Relaxed structures: Pnma PtGe(101) on F-43m CuCl(110)

2 cells of PtGe(101) on 3 of CuCl(110), with [010] along [1-10]; the film is strained by +1.5% and −4.6% in the plane and +1.0% along its normal. The learned potential PET-MAD placed the film on the substrate, for up to three pairs of terminations. DFT then relaxed up to 6 Å on each side of the interface, with the rest of the substrate held and the rest of the film rigid, and the same atoms of each slab alone.

The interface (36 Cl, 36 Cu, 24 Ge and 24 Pt atoms), relaxed in r2SCAN+rVV10:
120
Lattice="3.7683 0 0 0 15.9874 0 0 0 48" pbc="T T F"
Cl 0.012 3.621 6.523
Cl 0.012 8.95 6.523
Cl 0.012 14.279 6.523
Cu 1.899 2.866 7.589
Cu 1.899 8.195 7.589
Cu 1.899 13.525 7.589
Cu 0.015 4.483 8.56
Cu 0.015 9.812 8.56
Cu 0.015 15.141 8.56
Cl 1.891 0.84 8.663
Cl 1.891 6.169 8.663
Cl 1.891 11.498 8.663
Cu 1.88 2.542 10.13
Cu 1.88 7.871 10.13
Cu 1.88 13.2 10.13
Cl 3.767 3.783 10.696
Cl 3.767 9.112 10.696
Cl 3.767 14.441 10.696
Cu 0 0 12.384
Cl 1.884 1.332 12.384
Cu 0 5.329 12.384
Cl 1.884 6.661 12.384
Cu 0 10.658 12.384
Cl 1.884 11.991 12.384
Cu 1.884 2.665 14.268
Cl 0 3.997 14.268
Cu 1.884 7.994 14.268
Cl 0 9.326 14.268
Cu 1.884 13.323 14.268
Cl 0 14.655 14.268
Cu 0 0 16.152
Cl 1.884 1.332 16.152
Cu 0 5.329 16.152
Cl 1.884 6.661 16.152
Cu 0 10.658 16.152
Cl 1.884 11.991 16.152
Cu 1.884 2.665 18.036
Cl 0 3.997 18.036
Cu 1.884 7.994 18.036
Cl 0 9.326 18.036
Cu 1.884 13.323 18.036
Cl 0 14.655 18.036
Cu 0 0 19.921
Cl 1.884 1.332 19.921
Cu 0 5.329 19.921
Cl 1.884 6.661 19.921
Cu 0 10.658 19.921
Cl 1.884 11.991 19.921
Cu 1.884 2.665 21.805
Cl 0 3.997 21.805
Cu 1.884 7.994 21.805
Cl 0 9.326 21.805
Cu 1.884 13.323 21.805
Cl 0 14.655 21.805
Cl 1.753 1.204 23.585
Cl 1.713 6.515 23.551
Cl 1.713 11.928 23.581
Cu 3.355 10.441 23.845
Cu 3.281 4.954 23.895
Cu 3.345 15.629 23.918
Cu 2.336 8.106 25.062
Cu 2.2 2.746 25.21
Cu 2.115 13.397 25.322
Cl 0.415 9.277 25.529
Cl 0.282 3.935 25.685
Cl 0.202 14.588 25.754
Cl 2.624 6.743 27.038
Cl 2.121 11.689 27.007
Cl 2.036 1.339 27.188
Cu 0.248 11.454 28.237
Cu 0.158 1.632 28.381
Cu 0.741 6.715 28.355
Ge 3.714 4.945 29.794
Ge 0.047 13.11 29.855
Ge 0.048 0.238 30.315
Ge 0.006 8.245 30.277
Pt 3.747 2.663 30.709
Pt 1.897 6.574 30.66
Pt 0.01 10.615 30.669
Pt 1.935 14.594 30.654
Ge 1.853 3.312 32.224
Ge 1.895 11.315 32.151
Pt 1.879 0.879 32.288
Pt 3.735 4.974 32.348
Pt 1.877 8.894 32.276
Pt 0.015 12.955 32.377
Ge 1.863 6.545 33.165
Ge 1.894 14.52 33.177
Ge 3.768 0.685 33.943
Ge 3.765 8.696 33.935
Ge 0.002 3.876 34.685
Ge 0.004 11.855 34.685
Pt 1.887 2.252 34.842
Pt 3.752 6.312 34.878
Pt 1.887 10.241 34.856
Pt 0.005 14.297 34.895
Pt 1.884 4.59 36.418
Pt 1.884 12.584 36.418
Pt 3.766 0.651 36.5
Pt 3.766 8.644 36.5
Ge 1.884 7.029 36.609
Ge 1.884 15.022 36.609
Ge 1.88 2.23 37.368
Ge 1.88 10.224 37.368
Ge 0.001 4.419 38.17
Ge 0.001 12.413 38.17
Pt 3.759 2.087 39.032
Pt 1.883 5.931 38.964
Ge 0.001 7.618 39.035
Pt 3.759 10.081 39.032
Pt 1.883 13.925 38.964
Ge 0.001 15.611 39.035
Pt 1.884 0.31 40.526
Pt 1.884 8.304 40.526
Pt 3.764 4.38 40.711
Pt 3.764 12.374 40.711
Ge 1.883 2.71 40.947
Ge 1.883 10.703 40.947
Ge 1.879 5.977 41.504
Ge 1.879 13.97 41.504

The strained slab of Pnma PtGe(101) alone (24 Ge and 24 Pt atoms), relaxed in r2SCAN+rVV10:
48
Lattice="3.7683 0 0 0 15.9874 0 0 0 25.6" pbc="T T F"
Ge 0.036 4.963 6.968
Ge 0.036 12.957 6.968
Ge 0.037 0.212 7.485
Ge 0.037 8.206 7.486
Pt 1.921 6.579 7.793
Pt 1.921 14.573 7.793
Pt 0.036 2.608 7.884
Pt 0.036 10.602 7.884
Ge 1.921 3.339 9.33
Ge 1.921 11.333 9.33
Pt 1.921 0.904 9.433
Pt 1.92 8.898 9.433
Pt 0.036 4.99 9.517
Pt 0.036 12.984 9.517
Ge 1.921 6.546 10.307
Ge 1.921 14.54 10.307
Ge 0.037 0.703 11.09
Ge 0.036 8.697 11.09
Ge 0.036 3.885 11.833
Ge 0.036 11.879 11.833
Pt 1.92 2.265 11.994
Pt 0.037 6.324 12.039
Pt 1.92 10.259 11.994
Pt 0.037 14.318 12.039
Pt 0.036 0.662 13.648
Pt 1.921 4.602 13.566
Pt 0.036 8.656 13.648
Pt 1.921 12.596 13.566
Ge 1.922 7.04 13.757
Ge 1.922 15.034 13.757
Ge 1.918 2.242 14.516
Ge 1.918 10.236 14.516
Ge 0.038 4.431 15.318
Ge 0.038 12.425 15.318
Pt 1.921 5.943 16.112
Pt 1.921 13.937 16.112
Pt 0.029 2.099 16.18
Ge 0.038 7.629 16.183
Pt 0.029 10.092 16.18
Ge 0.038 15.623 16.183
Pt 1.921 0.322 17.674
Pt 1.921 8.316 17.674
Pt 0.033 4.392 17.859
Pt 0.033 12.386 17.859
Ge 1.92 2.721 18.095
Ge 1.92 10.715 18.095
Ge 1.917 5.988 18.652
Ge 1.917 13.982 18.652

The interface (36 Cl, 36 Cu, 24 Ge and 24 Pt atoms), relaxed in r2SCAN+rVV10:
120
Lattice="3.7683 0 0 0 15.9874 0 0 0 48" pbc="T T F"
Cl 0.012 3.621 6.839
Cl 0.012 8.95 6.839
Cl 0.012 14.279 6.839
Cu 1.899 2.866 7.905
Cu 1.899 8.195 7.905
Cu 1.899 13.525 7.905
Cu 0.015 4.483 8.876
Cu 0.015 9.812 8.876
Cu 0.015 15.141 8.876
Cl 1.891 0.84 8.979
Cl 1.891 6.169 8.979
Cl 1.891 11.498 8.979
Cu 1.88 2.542 10.446
Cu 1.88 7.871 10.446
Cu 1.88 13.2 10.446
Cl 3.767 3.783 11.012
Cl 3.767 9.112 11.012
Cl 3.767 14.441 11.012
Cu 0 0 12.7
Cl 1.884 1.332 12.7
Cu 0 5.329 12.7
Cl 1.884 6.661 12.7
Cu 0 10.658 12.7
Cl 1.884 11.991 12.7
Cu 1.884 2.665 14.584
Cl 0 3.997 14.584
Cu 1.884 7.994 14.584
Cl 0 9.326 14.584
Cu 1.884 13.323 14.584
Cl 0 14.655 14.584
Cu 0 0 16.468
Cl 1.884 1.332 16.468
Cu 0 5.329 16.468
Cl 1.884 6.661 16.468
Cu 0 10.658 16.468
Cl 1.884 11.991 16.468
Cu 1.884 2.665 18.352
Cl 0 3.997 18.352
Cu 1.884 7.994 18.352
Cl 0 9.326 18.352
Cu 1.884 13.323 18.352
Cl 0 14.655 18.352
Cu 0 0 20.236
Cl 1.884 1.332 20.236
Cu 0 5.329 20.236
Cl 1.884 6.661 20.236
Cu 0 10.658 20.236
Cl 1.884 11.991 20.236
Cu 1.884 2.665 22.121
Cl 0 3.997 22.121
Cu 1.884 7.994 22.121
Cl 0 9.326 22.121
Cu 1.884 13.323 22.121
Cl 0 14.655 22.121
Cl 1.878 1.14 23.822
Cl 1.629 6.555 23.855
Cl 2.052 11.884 23.947
Cu 0.317 10.424 24.15
Cu 3.271 5.027 24.166
Cu 3.74 15.808 24.178
Cu 2.191 2.754 25.412
Cu 1.543 8.101 25.547
Cl 0.277 3.909 25.944
Cu 2.166 12.997 25.931
Cl 0.217 14.42 25.949
Cl 3.503 9.349 26.064
Cl 2.123 6.427 27.081
Cl 2.193 1.184 27.161
Cl 1.82 11.832 27.822
Cu 0.358 15.872 27.793
Cu 0.677 4.971 28.278
Cu 2.684 9.692 28.368
Ge 2.615 7.068 29.475
Ge 2.538 15.075 29.595
Pt 0.736 8.581 29.924
Pt 2.599 4.673 30.026
Pt 2.494 12.685 30.044
Pt 0.671 0.611 30.135
Ge 2.571 2.287 30.697
Ge 2.583 10.236 30.795
Ge 0.703 4.452 31.577
Ge 0.616 12.394 31.576
Ge 0.691 7.553 32.209
Ge 0.643 15.588 32.37
Pt 0.681 2.066 32.502
Pt 0.678 9.958 32.528
Pt 2.522 13.99 32.535
Pt 2.572 6 32.579
Pt 2.548 0.308 34.123
Pt 0.677 4.346 34.144
Pt 2.552 8.296 34.144
Pt 0.658 12.339 34.111
Ge 2.561 2.731 34.239
Ge 2.547 10.716 34.239
Ge 2.549 5.9 35.026
Ge 2.549 13.894 35.026
Ge 0.666 0.092 35.814
Ge 0.666 8.086 35.814
Ge 0.666 3.293 36.601
Ge 0.666 11.287 36.601
Pt 2.55 1.679 36.683
Pt 0.66 5.714 36.705
Pt 2.55 9.672 36.683
Pt 0.66 13.708 36.705
Pt 0.665 0.061 38.285
Pt 2.545 4.019 38.309
Pt 0.665 8.054 38.285
Pt 2.545 12.013 38.309
Ge 2.551 6.482 38.527
Ge 2.551 14.476 38.527
Ge 2.554 1.687 39.263
Ge 2.554 9.681 39.263
Ge 0.669 3.915 40.215
Ge 0.669 11.909 40.215
Pt 0.668 1.521 40.777
Pt 2.552 5.572 40.775
Pt 0.668 9.515 40.777
Pt 2.552 13.566 40.775
Ge 0.669 7.108 41.184
Ge 0.669 15.101 41.184

The strained slab of Pnma PtGe(101) alone (24 Ge and 24 Pt atoms), relaxed in r2SCAN+rVV10:
48
Lattice="3.7683 0 0 0 15.9874 0 0 0 25.6" pbc="T T F"
Ge 2.538 6.91 7.019
Ge 2.536 14.904 7.021
Pt 0.652 0.429 7.414
Pt 2.536 4.521 7.434
Pt 0.655 8.422 7.413
Pt 2.535 12.514 7.434
Ge 2.535 2.132 8.094
Ge 2.535 10.125 8.094
Ge 0.651 4.347 8.941
Ge 0.651 12.341 8.941
Ge 0.651 7.543 9.685
Ge 0.65 15.537 9.686
Pt 0.65 1.979 9.909
Pt 0.649 9.972 9.909
Pt 2.536 5.991 9.95
Pt 2.535 13.985 9.95
Pt 2.534 0.312 11.544
Pt 0.651 4.357 11.518
Pt 2.534 8.305 11.544
Pt 0.65 12.351 11.518
Ge 2.535 2.734 11.601
Ge 2.534 10.728 11.601
Ge 2.532 5.906 12.411
Ge 2.532 13.9 12.411
Ge 0.65 0.098 13.198
Ge 0.65 8.092 13.198
Ge 0.65 3.299 13.986
Ge 0.65 11.292 13.986
Pt 2.534 1.684 14.067
Pt 0.643 5.72 14.089
Pt 2.534 9.678 14.067
Pt 0.643 13.713 14.089
Pt 0.649 0.066 15.669
Pt 2.529 4.025 15.694
Pt 0.649 8.06 15.669
Pt 2.529 12.018 15.694
Ge 2.535 6.487 15.912
Ge 2.535 14.481 15.912
Ge 2.538 1.693 16.647
Ge 2.538 9.687 16.647
Ge 0.653 3.921 17.6
Ge 0.653 11.915 17.6
Pt 0.652 1.527 18.162
Pt 2.536 5.578 18.159
Pt 0.652 9.52 18.162
Pt 2.536 13.572 18.159
Ge 0.653 7.113 18.569
Ge 0.653 15.107 18.569
